Relaxed point defects in Se2Zr2N2Zn (R3m)

Each is one defect in a periodic cell, named by the atoms that it adds and removes. Nearby atoms may have rearranged, and its site needn't be the most stable one. Unless it was free, the lattice is the bulk crystal's, which may come from another functional.

One N vacancy (N13Se14Zn7Zr14, charge +3), relaxed in r2SCAN:
48
Lattice="-9.2668 -3.2101 0 -7.4134 6.4202 0 -1.8534 -1.07 -10.1788" pbc="T T T"
Se -5.474 -1.111 -10.073
Se -11.117 2.246 -10.069
Se -9.36 5.321 -10.089
Zr -3.707 0.256 -8.48
Zr -13.206 3.084 -8.476
Zr -9.041 3.08 -8.483
Zr -9.327 -3.197 -8.386
Zr -14.824 -0.001 -8.364
Zr -11.082 0.045 -8.384
Zr -7.39 -0.044 -8.386
N -7.473 -2.183 -7.857
N -11.132 -2.06 -7.86
N -9.192 1.046 -7.861
N -13.001 1.052 -7.855
N -5.562 1.105 -7.862
N -7.382 4.261 -7.865
N -3.698 -0.178 -6.257
N -9.435 3.295 -6.266
N -12.832 3.303 -6.239
N -9.301 -3.215 -6.109
N -11.103 0.027 -6.101
N -7.399 -0.022 -6.1
N -5.564 3.209 -6.077
Zr -11.125 -2.166 -5.809
Zr -7.404 -2.132 -5.806
Zr -5.56 1.041 -5.806
Zr -12.955 1.078 -5.807
Zr -9.288 1.087 -5.806
Zr -7.439 4.288 -5.815
Zr -11.121 4.282 -5.494
Se -3.708 2.079 -3.572
Se -14.815 2.164 -3.567
Se -7.465 2.167 -3.571
Se -9.246 -1.111 -3.53
Se -5.543 -1.039 -3.49
Se -11.088 2.131 -3.495
Se -9.259 5.342 -3.49
Zn -11.12 -0.079 -2.402
Zn -7.46 0.036 -2.351
Zn -12.961 3.211 -2.383
Zn -5.568 3.212 -2.438
Zn -9.235 -3.214 -2.298
Zn -3.683 -0.009 -2.274
Zn -9.252 3.222 -2.265
Se -11.1 0.135 -0.056
Se -5.46 3.134 -0.077
Se -7.408 0.009 -0.015
Se -13.098 3.171 -0.045

One N vacancy (N13Se14Zn7Zr14, charge +1), relaxed in r2SCAN:
48
Lattice="-9.2668 -3.2101 0 -7.4134 6.4202 0 -1.8534 -1.07 -10.1788" pbc="T T T"
Se -5.504 -1.1 -10.126
Se -11.129 2.219 -10.121
Se -9.326 5.329 -10.137
Zr -9.287 -3.205 -8.393
Zr -14.827 -0.002 -8.386
Zr -11.111 0.018 -8.39
Zr -7.405 -0.01 -8.391
Zr -3.708 0.104 -8.404
Zr -13.069 3.161 -8.402
Zr -9.177 3.163 -8.405
N -11.115 -2.111 -7.862
N -7.442 -2.149 -7.862
N -12.99 1.052 -7.862
N -9.246 1.055 -7.867
N -5.564 1.083 -7.865
N -7.396 4.275 -7.864
N -3.704 -0.079 -6.187
N -12.916 3.244 -6.181
N -9.34 3.246 -6.195
N -9.275 -3.212 -6.11
N -11.119 0.004 -6.112
N -7.417 -0.005 -6.11
N -5.568 3.205 -6.095
Zr -11.123 -2.16 -5.813
Zr -7.41 -2.135 -5.813
Zr -12.97 1.07 -5.812
Zr -9.286 1.076 -5.813
Zr -5.566 1.054 -5.812
Zr -7.429 4.282 -5.815
Zr -11.126 4.28 -5.693
Se -9.255 -1.09 -3.533
Se -5.537 -1.056 -3.538
Se -11.095 2.146 -3.538
Se -3.698 2.112 -3.544
Se -14.819 2.151 -3.539
Se -7.433 2.152 -3.541
Se -9.262 5.342 -3.539
Zn -11.114 -0.015 -2.369
Zn -7.421 0.006 -2.357
Zn -12.958 3.215 -2.362
Zn -5.555 3.213 -2.377
Zn -9.26 -3.217 -2.313
Zn -3.689 -0.008 -2.3
Zn -9.254 3.223 -2.294
Se -11.113 0.05 -0.033
Se -7.41 0.003 -0.021
Se -13.01 3.199 -0.027
Se -5.53 3.181 -0.035

One N vacancy (N13Se14Zn7Zr14, charge +2, atomic moments summing to 0.5 μB), relaxed in r2SCAN:
48
Lattice="-9.2668 -3.2101 0 -7.4134 6.4202 0 -1.8534 -1.07 -10.1788" pbc="T T T"
Se -5.496 -1.103 -10.109
Se -11.125 2.228 -10.105
Se -9.338 5.326 -10.122
Zr -9.302 -3.201 -8.391
Zr -14.827 0 -8.377
Zr -11.099 0.029 -8.388
Zr -7.4 -0.022 -8.39
Zr -3.71 0.169 -8.438
Zr -13.126 3.129 -8.431
Zr -9.119 3.126 -8.44
N -7.454 -2.164 -7.859
N -11.124 -2.09 -7.862
N -12.995 1.055 -7.857
N -9.223 1.053 -7.864
N -5.563 1.093 -7.863
N -7.393 4.268 -7.865
N -3.702 -0.121 -6.214
N -12.879 3.27 -6.2
N -9.382 3.267 -6.222
N -9.287 -3.212 -6.111
N -11.112 0.014 -6.108
N -7.41 -0.013 -6.105
N -5.567 3.208 -6.087
Zr -11.124 -2.162 -5.811
Zr -7.408 -2.133 -5.808
Zr -5.564 1.049 -5.808
Zr -12.964 1.073 -5.807
Zr -9.288 1.08 -5.808
Zr -7.433 4.286 -5.814
Zr -11.124 4.281 -5.594
Se -3.699 2.1 -3.558
Se -14.817 2.159 -3.552
Se -7.447 2.155 -3.557
Se -9.251 -1.1 -3.529
Se -5.534 -1.052 -3.519
Se -11.094 2.143 -3.518
Se -9.264 5.34 -3.525
Zn -11.114 -0.045 -2.379
Zn -7.435 0.016 -2.356
Zn -12.961 3.215 -2.364
Zn -5.561 3.21 -2.413
Zn -9.249 -3.219 -2.309
Zn -3.684 -0.007 -2.291
Zn -9.25 3.224 -2.287
Se -5.502 3.161 -0.055
Se -7.409 0.005 -0.02
Se -11.108 0.086 -0.038
Se -13.043 3.188 -0.029

One Se vacancy (N14Se13Zn7Zr14, charge +2), loosely relaxed in r2SCAN:
48
Lattice="-9.2668 -3.2101 0 -7.4134 6.4202 0 -1.8534 -1.07 -10.1788" pbc="T T T"
Se -12.965 -1.114 -10.156
Se -5.53 -1.063 -10.166
Se -14.899 2.159 -10.151
Se -11.092 2.169 -10.168
Se -7.458 2.193 -10.159
Se -9.312 -1.146 -10.147
Zr -14.842 0.018 -8.386
Zr -11.145 -0.021 -8.382
Zr -7.43 0.003 -8.365
Zr -12.942 3.205 -8.388
Zr -3.797 0.044 -8.295
Zr -9.271 3.108 -8.289
Zr -9.178 -3.156 -8.249
N -11.113 -2.254 -7.874
N -12.993 1.078 -7.871
N -11.009 4.333 -7.902
N -7.515 4.355 -7.87
N -7.367 -2.138 -7.807
N -9.296 1.003 -7.832
N -5.608 1.093 -7.839
N -11.182 -0.047 -6.124
N -7.419 0.001 -6.091
N -3.768 0.027 -6.103
N -9.264 3.127 -6.096
N -12.891 3.226 -6.131
N -5.608 3.234 -6.133
N -9.224 -3.175 -5.945
Zr -11.184 -2.139 -5.807
Zr -7.316 -2.105 -5.762
Zr -9.297 1.009 -5.757
Zr -12.992 1.075 -5.806
Zr -5.603 1.093 -5.769
Zr -7.437 4.237 -5.802
Zr -11.089 4.282 -5.806
Zn -9.238 -3.187 -3.6
Se -9.386 5.254 -3.561
Se -5.539 -1.051 -3.529
Se -9.272 -0.88 -3.487
Se -14.647 2.071 -3.519
Se -11.112 2.143 -3.505
Se -7.388 2.138 -3.522
Se -3.713 2.142 -3.536
Zn -11.209 0.029 -2.297
Zn -7.33 0.006 -2.29
Zn -3.705 0.058 -2.311
Zn -9.238 3.123 -2.309
Zn -5.574 3.165 -2.3
Zn -12.905 3.283 -2.293

One Zn vacancy (N14Se14Zn6Zr14, charge -2), relaxed in r2SCAN:
48
Lattice="-9.2668 -3.2101 0 -7.4134 6.4202 0 -1.8534 -1.07 -10.1788" pbc="T T T"
Zr -9.206 -3.236 -8.4
Zr -14.825 0.045 -8.383
Zr -11.12 0 -8.376
Zr -7.424 0.025 -8.36
Zr -3.711 -0.003 -8.38
Zr -13.026 3.188 -8.399
Zr -9.266 3.228 -8.361
N -11.116 -2.151 -7.887
N -5.565 1.048 -7.857
N -9.293 1.094 -7.851
N -11.124 4.28 -7.869
N -7.415 -2.094 -7.843
N -12.948 1.047 -7.843
N -7.413 4.269 -7.832
N -12.996 3.199 -6.151
N -9.258 -3.205 -6.118
N -11.121 -0.033 -6.112
N -7.453 0.028 -6.099
N -3.692 -0.003 -6.125
N -9.265 3.237 -6.098
N -5.549 3.191 -6.104
Zr -11.115 -2.156 -5.838
Zr -7.41 -2.136 -5.778
Zr -5.57 1.046 -5.778
Zr -12.976 1.066 -5.778
Zr -9.299 1.091 -5.764
Zr -11.14 4.269 -5.803
Zr -7.39 4.287 -5.757
Se -5.554 -1.077 -3.678
Se -11.137 2.144 -3.663
Se -14.793 2.154 -3.639
Se -9.272 -1.068 -3.495
Se -7.406 2.14 -3.487
Se -3.699 2.125 -3.508
Se -9.249 5.357 -3.505
Zn -9.163 -3.25 -2.365
Zn -7.334 -0.072 -2.369
Zn -3.772 -0.073 -2.369
Zn -11.143 0.096 -2.369
Zn -9.359 3.171 -2.372
Zn -5.534 3.302 -2.367
Se -9.257 -3.206 -0.021
Se -11.128 0.013 -0.022
Se -7.403 0.007 -0.022
Se -3.727 0.001 -0.026
Se -12.966 3.217 -0.001
Se -9.281 3.216 -0.025
Se -5.565 3.231 -0.014

One Zr vacancy (N14Se14Zn7Zr13, charge -4), relaxed in r2SCAN:
48
Lattice="-9.2668 -3.2101 0 -7.4134 6.4202 0 -1.8534 -1.07 -10.1788" pbc="T T T"
Se -11.107 -4.268 -10.169
Se -7.461 2.17 -10.162
Zr -9.236 -3.196 -8.378
Zr -14.827 -0.006 -8.396
Zr -11.132 -0.036 -8.38
Zr -7.449 0.012 -8.377
Zr -3.71 -0.073 -8.278
Zr -12.915 3.234 -8.294
Zr -9.331 3.255 -8.281
N -11.067 -2.169 -7.894
N -7.419 -2.091 -7.905
N -12.956 1.004 -7.908
N -9.33 1.035 -7.905
N -16.626 1.123 -7.9
N -5.633 1.06 -7.902
N -11.126 4.276 -7.92
N -13.239 3.036 -6.161
N -8.985 3.061 -6.156
N -9.261 -3.204 -6.113
N -11.131 -0.014 -6.116
N -7.447 -0.007 -6.12
N -3.723 0.32 -6.148
N -5.56 3.192 -6.122
Zr -7.428 -2.183 -5.833
Zr -11.14 -2.117 -5.827
Zr -13.002 1.051 -5.84
Zr -9.247 1.065 -5.839
Zr -5.571 1.077 -5.843
Zr -7.389 4.262 -5.84
Se -5.553 -1.064 -3.57
Se -9.259 -1.075 -3.497
Se -14.833 2.144 -3.453
Se -11.097 2.124 -3.549
Se -7.386 2.144 -3.459
Se -9.248 5.373 -3.544
Se -3.69 2.175 -3.444
Zn -7.349 -0.037 -2.366
Zn -3.702 -0.023 -2.366
Zn -12.919 3.233 -2.381
Zn -9.289 3.243 -2.369
Zn -9.318 -3.238 -2.31
Zn -11.086 0.07 -2.319
Zn -5.547 3.222 -2.298
Se -11.134 -0.069 0.001
Se -7.431 0 -0.041
Se -3.728 0.001 -0.027
Se -12.936 3.224 -0.035
Se -9.271 3.195 -0.03

One interstitial N atom (N15Se14Zn7Zr14, charge +1), loosely relaxed in r2SCAN:
50
Lattice="-9.2668 -3.2101 0 -7.4134 6.4202 0 -1.8534 -1.07 -10.1788" pbc="T T T"
Se -5.537 -1.089 -10.111
Zr -3.719 0.304 -8.486
Zr -9.338 -3.204 -8.35
Zr -14.847 0.014 -8.357
Zr -7.41 -0.034 -8.371
Zr -11.095 0.06 -8.359
Zr -13.218 3.071 -8.448
Zr -9.108 3.118 -8.39
N -11.215 3.631 -8.01
N -10.529 4.725 -8.025
N -7.504 -2.177 -7.843
N -11.139 -2.043 -7.847
N -13.009 1.041 -7.842
N -9.213 1.01 -7.829
N -5.596 1.118 -7.847
N -7.357 4.286 -7.831
N -9.347 -3.197 -6.089
N -3.737 -0.06 -6.128
N -11.141 0.037 -6.082
N -7.399 -0.037 -6.089
N -9.244 3.182 -6.053
N -5.557 3.201 -6.061
N -12.959 3.263 -6.105
Zr -11.16 -2.133 -5.786
Zr -7.442 -2.143 -5.785
Zr -5.573 1.049 -5.785
Zr -12.985 1.077 -5.778
Zr -9.268 1.054 -5.77
Zr -7.421 4.279 -5.774
Zr -11.095 4.256 -5.692
Se -14.82 2.154 -3.569
Se -11.114 2.182 -3.551
Se -9.253 -1.072 -3.542
Se -5.531 -1.061 -3.52
Se -7.397 2.12 -3.526
Se -3.71 2.114 -3.517
Se -9.313 5.344 -3.544
Zn -9.279 -3.227 -2.374
Zn -11.111 -0.007 -2.402
Zn -12.966 3.226 -2.373
Zn -9.235 3.209 -2.361
Zn -5.569 3.229 -2.366
Zn -7.409 -0.006 -2.335
Zn -3.713 -0.008 -2.28
Se -11.111 0.194 -0.073
Se -13.118 3.192 -0.052
Se -7.459 0.008 -0.009
Se -0.046 0.022 -0.041
Se -9.264 3.241 -0.03
Se -5.526 3.167 -0.029

One interstitial N atom (N15Se14Zn7Zr14, charge +3), loosely relaxed in r2SCAN:
50
Lattice="-9.2668 -3.2101 0 -7.4134 6.4202 0 -1.8534 -1.07 -10.1788" pbc="T T T"
Zr -14.858 -0.03 -8.362
Zr -9.272 -3.172 -8.336
Zr -11.163 -0.026 -8.337
Zr -7.483 -0.004 -8.335
Zr -3.686 0.004 -8.318
Zr -9.254 3.241 -8.313
Zr -13.078 3.16 -8.23
N -7.412 -2.123 -7.871
N -5.606 1.002 -7.906
N -13.005 1.068 -7.882
N -9.338 1.084 -7.876
N -11.16 4.263 -7.876
N -7.432 4.294 -7.853
N -11.135 -2.142 -7.849
N -9.258 -3.182 -6.121
N -11.157 -0.01 -6.125
N -7.472 0.004 -6.134
N -3.726 -0.001 -6.11
N -9.277 3.216 -6.108
N -5.576 3.18 -6.147
N -13.001 3.187 -6.036
Zr -11.133 -2.145 -5.769
Zr -13.004 1.037 -5.756
Zr -9.31 1.074 -5.797
Zr -5.594 1.053 -5.817
Zr -11.144 4.267 -5.791
Zr -7.414 4.287 -5.787
Zr -7.441 -2.126 -5.745
Se -9.198 5.383 -3.663
Se -5.584 -1.086 -3.555
Se -14.832 2.136 -3.561
Se -7.321 2.088 -3.619
Se -3.69 2.221 -3.582
Se -9.259 -1.052 -3.55
Se -11.12 2.124 -3.536
Zn -3.697 0.041 -2.676
Zn -9.19 3.199 -2.671
Zn -9.248 -3.186 -2.385
Zn -12.951 3.209 -2.378
Zn -5.557 3.227 -2.363
Zn -11.09 -0.003 -2.345
Zn -7.415 0.001 -2.347
Se -3.347 -0.118 -0.337
Se -9.135 3.381 -0.301
Se -13.225 3.112 -0.059
N -10.626 4.474 -0.104
Se -11.242 -0.069 -0.018
Se -7.494 0.033 -0.013
Se -5.677 3.118 -0.033
Se -7.394 6.376 -0.035

One interstitial N atom (N15Se14Zn7Zr14, charge -1), loosely relaxed in r2SCAN:
50
Lattice="-9.2668 -3.2101 0 -7.4134 6.4202 0 -1.8534 -1.07 -10.1788" pbc="T T T"
Se -11.102 -4.264 -10.171
Se -11.135 2.094 -10.161
Zr -9.24 -3.201 -8.427
Zr -14.861 0.037 -8.416
Zr -11.146 -0.047 -8.401
Zr -7.421 -0.001 -8.447
Zr -3.731 0.026 -8.429
Zr -12.928 3.215 -8.392
Zr -9.267 3.178 -8.431
N -11.122 -2.191 -7.902
N -7.338 -2.132 -7.943
N -9.297 0.984 -7.945
N -12.991 1.061 -7.905
N -5.63 1.128 -7.949
N -11.07 4.307 -7.91
N -7.448 4.303 -7.905
N -9.159 -3.143 -6.235
N -7.427 -0.011 -6.17
N -3.828 0.065 -6.242
N -9.26 3.073 -6.243
N -14.854 0.033 -6.144
N -11.162 -0.046 -6.148
N -12.919 3.201 -6.149
Zr -7.357 -2.142 -5.897
Zr -9.297 1.002 -5.897
Zr -12.986 1.061 -5.864
Zr -5.606 1.11 -5.901
Zr -11.131 -2.272 -5.833
Zr -11.007 4.333 -5.835
Zr -7.525 4.34 -5.834
N -9.273 5.348 -4.782
Se -9.285 -1.083 -3.579
Se -5.533 -1.074 -3.577
Se -14.827 2.149 -3.58
Se -3.688 2.145 -3.574
Se -11.094 2.15 -3.574
Se -7.413 2.157 -3.584
Se -9.248 5.36 -2.944
Zn -11.111 -0.002 -2.375
Zn -7.418 -0.012 -2.42
Zn -12.952 3.202 -2.387
Zn -5.561 3.218 -2.406
Zn -9.087 -3.113 -2.282
Zn -3.849 0.105 -2.306
Zn -9.256 3.044 -2.287
Se -7.426 -0.02 -0.084
Se -12.946 3.232 -0.055
Se -5.58 3.22 -0.075
Se -11.138 0.012 -0.047
Se -3.714 0.004 -0.005

One interstitial N atom (N15Se14Zn7Zr14, charge -3), loosely relaxed in r2SCAN:
50
Lattice="-9.2668 -3.2101 0 -7.4134 6.4202 0 -1.8534 -1.07 -10.1788" pbc="T T T"
Se -9.266 -1.098 -10.159
Se -5.565 -1.045 -10.175
Se -7.435 2.136 -10.153
Zr -14.764 -0.066 -8.373
Zr -7.424 -0.002 -8.359
Zr -11.105 0.085 -8.379
Zr -13.066 3.184 -8.377
Zr -9.393 -3.276 -8.304
Zr -3.606 -0.075 -8.306
Zr -9.264 3.349 -8.309
N -7.432 -2.134 -7.861
N -11.129 -1.955 -7.934
N -5.572 1.038 -7.862
N -12.978 1.063 -7.869
N -9.253 1.074 -7.862
N -11.296 4.183 -7.94
N -7.247 4.185 -7.929
N -9.275 5.342 -7.042
N -14.82 0.011 -6.09
N -11.155 -0.009 -6.087
N -7.428 -0.008 -6.095
N -12.957 3.179 -6.09
N -9.127 -3.132 -6.011
N -3.861 0.08 -6.018
N -9.265 3.041 -6.025
Zr -11.14 -2.309 -5.913
Zr -10.987 4.35 -5.909
Zr -7.539 4.354 -5.904
Zr -7.331 -2.135 -5.803
Zr -9.302 0.983 -5.801
Zr -12.978 1.059 -5.813
Zr -5.629 1.12 -5.805
Se -5.555 -1.063 -3.485
Se -9.25 -1.046 -3.49
Se -14.81 2.123 -3.48
Se -7.376 2.143 -3.481
Se -3.685 2.147 -3.491
Se -11.112 2.156 -3.487
Se -9.253 5.361 -3.468
Zn -9.233 -3.188 -2.353
Zn -11.119 0.016 -2.326
Zn -7.403 0.013 -2.295
Zn -3.708 0.016 -2.309
Zn -12.962 3.217 -2.321
Zn -9.245 3.192 -2.333
Zn -5.521 3.202 -2.288
Se -9.272 -3.193 -0.029
Se -11.106 -0.031 -0.012
Se -13.022 3.195 -0.006
Se -9.277 3.243 -0.015

One interstitial N atom (N15Se14Zn7Zr14, charge +2, atomic moments summing to 0.7 μB), loosely relaxed in r2SCAN:
50
Lattice="-9.2668 -3.2101 0 -7.4134 6.4202 0 -1.8534 -1.07 -10.1788" pbc="T T T"
Se -18.505 2.138 -10.175
Zr -9.289 -3.19 -8.361
Zr -14.856 -0.046 -8.382
Zr -7.469 -0.01 -8.35
Zr -11.157 -0.028 -8.345
Zr -3.681 -0.01 -8.344
Zr -13.102 3.13 -8.272
Zr -9.254 3.238 -8.34
N -11.132 -2.138 -7.852
N -7.427 -2.133 -7.876
N -13.002 1.048 -7.878
N -5.589 0.996 -7.912
N -9.326 1.082 -7.889
N -11.175 4.247 -7.895
N -7.423 4.282 -7.86
N -9.269 -3.203 -6.122
N -11.147 -0.011 -6.123
N -7.465 -0.007 -6.136
N -3.723 -0.01 -6.117
N -9.285 3.212 -6.117
N -5.578 3.175 -6.145
N -13.012 3.182 -6.043
Zr -11.132 -2.151 -5.782
Zr -7.446 -2.144 -5.768
Zr -13.004 1.04 -5.772
Zr -5.593 1.047 -5.832
Zr -9.302 1.065 -5.815
Zr -11.153 4.261 -5.821
Zr -7.423 4.275 -5.8
Se -5.583 -1.085 -3.559
Se -7.333 2.095 -3.609
Se -3.699 2.221 -3.59
Se -9.207 5.381 -3.617
Se -9.258 -1.064 -3.544
Se -14.837 2.138 -3.545
Se -11.127 2.121 -3.547
Zn -3.704 0.053 -2.625
Zn -9.206 3.183 -2.622
Zn -12.95 3.209 -2.364
Zn -9.245 -3.184 -2.342
Zn -11.095 -0.01 -2.345
Zn -7.414 -0.004 -2.345
Zn -5.567 3.226 -2.348
Se -3.437 -0.044 -0.287
Se -9.148 3.424 -0.271
N -10.674 4.517 -0.139
Se -11.17 -0.028 -0.011
Se -7.458 0.052 -0.011
Se -13.165 3.128 -0.035
Se -5.609 3.123 -0.016

One interstitial Se atom (N14Se15Zn7Zr14, charge -2), loosely relaxed in r2SCAN:
50
Lattice="-9.2668 -3.2101 0 -7.4134 6.4202 0 -1.8534 -1.07 -10.1788" pbc="T T T"
Se -13.006 -1.077 -10.177
Se -14.793 2.159 -10.178
Se -5.716 -0.953 -10.053
Se -10.953 -4.169 -10.027
Se -11.129 1.939 -10.035
Zr -14.846 0.024 -8.356
Zr -3.74 0.029 -8.366
Zr -12.957 3.214 -8.352
Zr -9.266 3.182 -8.378
Zr -9.195 -3.167 -8.318
Zr -11.148 -0.054 -8.31
Zr -7.451 0.021 -8.322
N -11.12 -2.173 -7.858
N -5.645 1.143 -7.863
N -11.096 4.285 -7.927
N -7.404 4.279 -7.868
N -7.339 -2.116 -7.845
N -9.306 0.997 -7.846
N -13.002 1.052 -7.836
N -3.841 0.081 -6.194
N -9.274 3.077 -6.194
N -9.147 -3.122 -6.139
N -14.828 0.016 -6.066
N -11.169 -0.007 -6.067
N -7.44 0.004 -6.06
N -12.944 3.186 -6.102
Zr -11.076 4.275 -5.874
Zr -11.132 -2.195 -5.831
Zr -7.362 -2.139 -5.797
Zr -9.298 1.014 -5.801
Zr -12.992 1.062 -5.8
Zr -5.601 1.093 -5.818
Zr -7.447 4.279 -5.839
Se -9.286 5.331 -4.342
Se -9.278 -1.09 -3.492
Se -5.529 -1.064 -3.501
Se -11.09 2.148 -3.495
Se -3.696 2.124 -3.496
Se -14.813 2.151 -3.495
Se -7.422 2.154 -3.512
Zn -11.12 -0.01 -2.329
Zn -7.406 -0.011 -2.339
Zn -12.941 3.217 -2.329
Zn -5.564 3.214 -2.345
Zn -9.098 -3.13 -2.208
Zn -3.79 0.063 -2.242
Zn -9.254 3.047 -2.223
Se -9.225 5.33 -1.688
Se -7.422 0.003 -0.001
Se -5.593 3.233 -0.018

One interstitial Zn atom (N14Se14Zn8Zr14, charge +2), loosely relaxed in r2SCAN:
50
Lattice="-9.2668 -3.2101 0 -7.4134 6.4202 0 -1.8534 -1.07 -10.1788" pbc="T T T"
Zr -11.064 0.027 -8.459
Zr -9.215 -3.099 -8.413
Zr -14.694 0.003 -8.414
Zr -7.359 0 -8.414
Zr -3.686 0.053 -8.414
Zr -9.283 3.192 -8.426
Zr -12.886 3.265 -8.408
N -16.625 1.099 -8.082
N -11.071 -2.123 -7.935
N -7.354 -2.125 -7.918
N -12.921 1.114 -7.927
N -9.203 1.095 -7.94
N -5.526 1.11 -7.925
N -11.056 4.321 -7.922
N -9.216 -3.194 -6.202
N -14.783 0.042 -6.202
N -11.068 0.026 -6.195
N -7.365 0.008 -6.184
N -3.674 0.042 -6.186
N -12.901 3.249 -6.164
N -9.204 3.24 -6.223
Zr -11.082 -2.108 -5.867
Zr -7.355 -2.117 -5.85
Zr -12.906 1.101 -5.864
Zr -9.215 1.086 -5.869
Zr -5.524 1.095 -5.853
Zr -11.061 4.323 -5.851
Zr -7.37 4.303 -5.946
Se -7.395 2.154 -3.667
Se -9.244 5.351 -3.668
Se -9.212 -0.994 -3.647
Se -5.499 -0.974 -3.632
Se -14.76 2.176 -3.611
Se -11.013 2.159 -3.642
Se -3.594 2.15 -3.648
Zn -9.272 -3.142 -2.586
Zn -5.497 3.163 -2.596
Zn -12.848 3.289 -2.578
Zn -11.071 0.049 -2.41
Zn -7.366 0.026 -2.414
Zn -3.63 0.034 -2.404
Zn -9.187 3.252 -2.412
Se -9.377 -3.11 -0.23
Zn -14.771 2.176 -0.202
Se -5.522 3.073 -0.24
Se -12.773 3.338 -0.216
Se -11.06 0.031 -0.073
Se -7.362 0.042 -0.077
Se -3.657 0.034 -0.064
Se -9.24 3.232 -0.076

One interstitial Zr atom (N14Se14Zn7Zr15, charge +4), loosely relaxed in r2SCAN:
50
Lattice="-9.2668 -3.2101 0 -7.4134 6.4202 0 -1.8534 -1.07 -10.1788" pbc="T T T"
Se -12.985 -1.082 -10.145
Se -9.281 -1.068 -10.126
Se -14.845 2.137 -10.15
Se -7.411 2.148 -10.139
Zr -14.817 -0.016 -8.355
Zr -9.212 -3.178 -8.274
Zr -11.123 -0.065 -8.29
Zr -7.483 0.04 -8.279
Zr -3.714 0.086 -8.298
Zr -13.075 3.146 -8.301
Zr -9.166 3.184 -8.292
N -11.14 4.262 -8.143
N -11.111 -2.181 -7.811
N -7.409 -2.11 -7.802
N -5.566 1.03 -7.825
N -12.953 1.058 -7.844
N -9.314 1.109 -7.81
N -7.394 4.301 -7.821
N -3.693 -0.056 -6.088
N -11.122 -0.037 -6.078
N -7.46 0.03 -6.074
N -12.971 3.208 -6.138
N -5.547 3.189 -6.102
N -9.285 3.273 -6.088
N -9.254 -3.21 -6.022
Zr -11.152 4.259 -5.896
Zr -12.973 1.044 -5.775
Zr -5.58 1.06 -5.757
Zr -7.37 4.272 -5.767
Zr -11.112 -2.145 -5.747
Zr -7.414 -2.115 -5.731
Zr -9.299 1.081 -5.732
Se -5.615 -1.123 -3.583
Se -14.745 2.11 -3.552
Se -11.172 2.133 -3.596
Se -7.306 2.122 -3.563
Se -3.685 2.209 -3.567
Se -9.278 -0.972 -3.522
Se -9.259 5.35 -3.253
Zn -9.042 -3.079 -2.503
Zn -3.92 0.124 -2.52
Zn -9.247 2.941 -2.523
Zn -11.138 0.021 -2.294
Zn -7.396 0.001 -2.288
Zn -12.94 3.219 -2.297
Zn -5.541 3.232 -2.293
Zr -9.291 5.335 -0.598
Se -9.038 -3.104 -0.092
Se -3.963 0.136 -0.122
Se -9.259 2.909 -0.131

One interstitial Zr atom (N14Se14Zn7Zr15, charge +3, atomic moments summing to 0.7 μB), loosely relaxed in r2SCAN:
50
Lattice="-9.2668 -3.2101 0 -7.4134 6.4202 0 -1.8534 -1.07 -10.1788" pbc="T T T"
Se -13.015 -1.085 -10.145
Se -9.246 -1.047 -10.127
Se -14.862 2.149 -10.15
Se -7.425 2.153 -10.146
Zr -9.225 -3.181 -8.277
Zr -11.117 -0.062 -8.296
Zr -14.825 -0.003 -8.346
Zr -7.468 0.04 -8.284
Zr -3.732 0.093 -8.313
Zr -13.093 3.156 -8.316
Zr -9.172 3.189 -8.315
N -11.14 4.257 -8.181
N -11.124 -2.174 -7.813
N -7.425 -2.114 -7.795
N -12.959 1.057 -7.843
N -9.299 1.1 -7.809
N -5.569 1.057 -7.819
N -7.393 4.305 -7.811
N -3.698 -0.054 -6.094
N -11.119 -0.027 -6.081
N -7.444 0.027 -6.07
N -12.98 3.208 -6.144
N -5.552 3.198 -6.089
N -9.295 3.271 -6.082
N -9.268 -3.206 -6.021
Zr -11.154 4.26 -5.935
Zr -12.975 1.051 -5.776
Zr -5.575 1.064 -5.752
Zr -7.383 4.275 -5.758
Zr -11.121 -2.144 -5.748
Zr -7.419 -2.114 -5.73
Zr -9.294 1.084 -5.742
Se -5.601 -1.113 -3.582
Se -14.739 2.113 -3.552
Se -11.181 2.123 -3.602
Se -7.309 2.11 -3.566
Se -3.691 2.183 -3.568
Se -9.276 -0.968 -3.533
Se -9.233 5.331 -3.245
Zn -9.069 -3.097 -2.505
Zn -3.86 0.078 -2.486
Zn -9.25 2.973 -2.529
Zn -11.143 0.018 -2.297
Zn -7.385 -0.01 -2.293
Zn -12.936 3.231 -2.299
Zn -5.541 3.224 -2.301
Zr -9.177 5.271 -0.447
Se -9.356 2.829 -0.162
Se -9.03 -2.981 -0.114
Se -3.921 0.12 -0.108

N in place of one Se atom (N15Se13Zn7Zr14, charge -1), loosely relaxed in r2SCAN:
49
Lattice="-9.2668 -3.2101 0 -7.4134 6.4202 0 -1.8534 -1.07 -10.1788" pbc="T T T"
N -9.28 5.368 -9.624
Zr -9.435 -3.301 -8.505
Zr -3.556 -0.093 -8.506
Zr -9.271 3.4 -8.509
Zr -14.807 -0.044 -8.417
Zr -11.086 0.038 -8.418
Zr -7.421 -0.002 -8.418
Zr -13.042 3.198 -8.427
N -11.126 -2.075 -7.882
N -7.45 -2.142 -7.914
N -12.96 1.048 -7.901
N -5.558 1.043 -7.897
N -9.25 1.125 -7.915
N -11.211 4.238 -7.895
N -7.351 4.239 -7.886
N -9.326 -3.247 -6.161
N -14.797 -0.021 -6.129
N -11.068 0.025 -6.123
N -7.433 -0.014 -6.143
N -3.648 -0.042 -6.139
N -13.055 3.174 -6.136
N -9.283 3.313 -6.146
Zr -7.47 -2.164 -5.876
Zr -5.54 1.04 -5.866
Zr -9.253 1.125 -5.887
Zr -11.166 4.269 -5.862
Zr -11.112 -2.137 -5.827
Zr -12.97 1.053 -5.838
Zr -7.406 4.28 -5.832
Se -5.525 -1.071 -3.584
Se -7.412 2.138 -3.611
Se -11.105 2.159 -3.599
Se -3.678 2.155 -3.593
Se -14.937 2.202 -3.41
Se -9.244 -1.24 -3.349
Se -9.091 5.454 -3.261
Zn -11.059 0.013 -2.413
Zn -7.43 0.006 -2.421
Zn -3.698 -0.02 -2.397
Zn -12.989 3.181 -2.414
Zn -9.267 3.232 -2.402
Zn -5.533 3.231 -2.42
Zn -9.36 -3.218 -1.402
Se -11.086 -0.033 -0.067
Se -7.428 -0.033 -0.073
Se -3.687 0.017 -0.055
Se -13.034 3.197 -0.069
Se -9.268 3.242 -0.06
Se -5.589 3.239 -0.075
